Relaxed surfaces of MoFeYBiO7 (Cc)

Miller indices refer to the conventional cell with roughly a = 10.4 Å, b = 10.2 Å, c = 7.4 Å, beta = 135.5°. A slab's termination, or an adsorbate's site, needn't be the most stable one. Unless it was free, the lattice is the bulk crystal's, which may come from another functional.

A (11-1) slab (4 Bi, 4 Fe, 4 Mo, 28 O and 4 Y atoms, net moment 1.3 μB), relaxed in r2SCAN+rVV10 with the first 18 atoms held:
44
Lattice="7.145 0 0 -3.5589 6.3748 0 0 0 25.9371" pbc="T T F"
O 1.426 3.34 11.233
O -1.424 3.403 11.206
O -0.007 6.004 11.343
Fe -1.804 5.334 11.707
Fe 1.768 5.289 11.739
Y 3.497 1.857 11.79
Mo -0.049 2.061 11.794
O 5.677 0.943 12.142
O 1.42 0.901 12.176
O 3.566 4.728 12.255
O 0.019 2.606 13.682
O 1.434 5.105 13.728
O -1.454 5.059 13.757
O 3.563 2.298 13.977
Y 3.511 4.43 14.508
Mo -0.035 4.369 14.702
Bi 1.762 1.31 15.01
Bi 5.335 1.28 15.031
O 1.428 0.726 7.709
O 5.643 0.699 7.73
O 3.559 4.671 7.863
O -0.001 4.391 8.104
Mo -0.02 0.087 8.496
Bi -1.809 3.453 8.918
Bi 1.809 3.461 8.908
Y 0.018 6.362 8.975
O 3.569 2.056 9.665
O -2.086 5.503 9.762
O 2.073 5.484 9.789
O -0.027 1.49 9.862
O 0.021 6.12 15.742
O -1.508 3.454 15.808
O 1.487 3.46 15.752
O 3.569 6.231 15.802
O 2.129 1.337 17.243
O 5.007 1.275 17.27
Fe -1.751 3.2 17.734
Fe 1.674 3.265 17.737
Mo -0.1 6.288 17.697
O 3.557 3.816 17.911
Y 3.475 6.131 17.914
O 1.385 5.199 18.189
O -0.036 2.65 18.277
O -1.509 5.299 18.381

A (11-1) slab (4 Bi, 4 Fe, 4 Mo, 28 O and 4 Y atoms, net moment 0.2 μB), relaxed in r2SCAN+rVV10 with the first 18 atoms held:
44
Lattice="7.145 0 0 -3.5589 6.3748 0 0 0 25.9541" pbc="T T F"
Y 3.484 0.117 10.952
Mo 7.083 0.056 11.146
Bi 1.749 3.342 11.475
Bi -1.824 3.371 11.454
O 3.55 2.045 12.077
O 2.148 5.44 12.226
O -2.147 5.485 12.175
O 0.005 1.666 12.272
O 1.426 3.34 13.709
O -1.424 3.403 13.682
O -0.007 6.004 13.819
Fe -1.804 5.334 14.183
Fe 1.768 5.289 14.215
Y 3.497 1.857 14.266
Mo -0.049 2.061 14.27
O 5.677 0.943 14.618
O 1.42 0.901 14.652
O 3.566 4.728 14.731
O -2.139 5.353 7.494
O 2.427 3.076 7.738
O 0.037 1.896 7.882
O 2.312 5.703 7.885
Y -0.216 4.138 8.126
Fe 1.741 1.081 8.205
Mo 3.563 4.389 8.226
Fe 5.396 1.141 8.368
O 3.526 0.435 8.572
O 5.003 3.07 8.597
O 1.399 0.746 10.123
O 3.475 4.619 10.099
O 5.562 0.88 10.311
O 0.006 4.381 10.261
O 1.334 5.105 16.202
O -0.027 2.399 16.263
O -1.352 5.018 16.254
O 3.636 2.345 16.368
Y 3.436 4.476 16.916
Bi 1.682 1.327 17.308
Bi 5.437 1.354 17.418
Mo -0.027 4.46 17.462
O 0.007 0.06 17.921
O 1.536 3.419 18.082
O -1.319 3.351 18.292
O 0.01 5.843 18.505

A (110) slab (8 Bi, 8 Fe, 8 Mo, 56 O and 8 Y atoms), relaxed in r2SCAN+rVV10 with the first 38 atoms held:
88
Lattice="7.3142 0 0 0.2306 12.7686 0 0 0 27.0676" pbc="T T F"
O 7.232 0.348 11.473
O 1.481 2.975 11.462
O 5.869 3.051 11.481
O 3.69 6.733 11.473
O 2.327 9.435 11.481
O 5.254 9.359 11.462
O 3.522 0.117 11.842
O 7.295 6.501 11.842
Y 5.583 5.148 12.313
Y 2.041 11.532 12.313
Fe 7.267 2.124 12.483
Bi 2.005 5.62 12.482
Fe 3.726 8.508 12.483
Bi 5.778 12.004 12.482
Y 3.334 2.17 12.603
Y 7.106 8.554 12.603
O 3.75 4.289 13.169
O 0.208 10.673 13.169
O 5.771 1.232 13.527
O 1.418 1.375 13.534
O 2.229 7.617 13.527
O 5.191 7.759 13.534
O 7.2 3.917 13.57
O 3.658 10.301 13.57
O 3.605 1.734 14.937
O 7.378 8.118 14.937
O 5.756 5.548 15.048
O 1.416 5.597 15.046
O 2.214 11.932 15.048
O 5.188 11.982 15.046
Mo 7.293 4.294 15.368
Bi 3.731 4.616 15.445
Mo 3.752 10.678 15.368
Bi 7.503 11 15.445
Fe 1.665 1.127 15.456
Mo 5.275 1.18 15.474
Fe 5.438 7.512 15.456
Mo 1.733 7.564 15.474
O 3.602 5.587 7.917
O 0.239 12.113 7.919
O 6.389 9.721 8.016
O 0.137 3.774 8.968
O 5.923 1.448 9.084
O 3.734 10.323 9.109
O 2.229 7.689 9.202
O 4.934 7.785 9.16
O 1.364 1.336 9.267
Mo 7.161 0.178 9.378
Mo 3.771 6.386 9.4
O 3.542 2.953 9.517
Mo 5.537 9.635 9.474
Bi 3.64 12.483 9.477
Mo 1.728 3.263 9.649
Fe 5.528 3.27 9.649
Bi 0.301 6.729 9.555
Fe 1.94 9.562 9.722
O 5.857 11.622 10.018
O 5.173 5.18 10.052
O 2.049 5.268 10.105
O 1.722 11.573 10.058
O 7.411 8.84 10.198
O 2.393 9.278 15.669
O 1.344 3.02 15.814
O 3.642 6.813 15.939
O 5.175 9.575 15.885
O 7.164 0.408 16.015
O 5.748 3.075 15.999
O 4.964 0.925 17.305
O 1.411 7.204 17.313
O 2.196 1.04 17.421
O 7.364 4.557 17.436
O 5.791 7.663 17.432
O 3.405 10.895 17.403
O 7.459 10.667 17.713
O 3.321 4.535 17.842
Y 1.692 3.07 17.974
Fe 7.09 6.427 18.003
Y 5.346 9.85 18.137
Y 3.892 6.706 18.225
Fe 3.714 12.628 18.304
Y 7.039 0.12 18.377
Bi 5.598 3.528 18.416
Bi 1.945 10.017 18.898
O 7.283 2.217 19.024
O 5.652 5.602 19.079
O 3.78 8.689 19.118
O 5.338 11.884 19.089
O 2.048 12.045 19.388
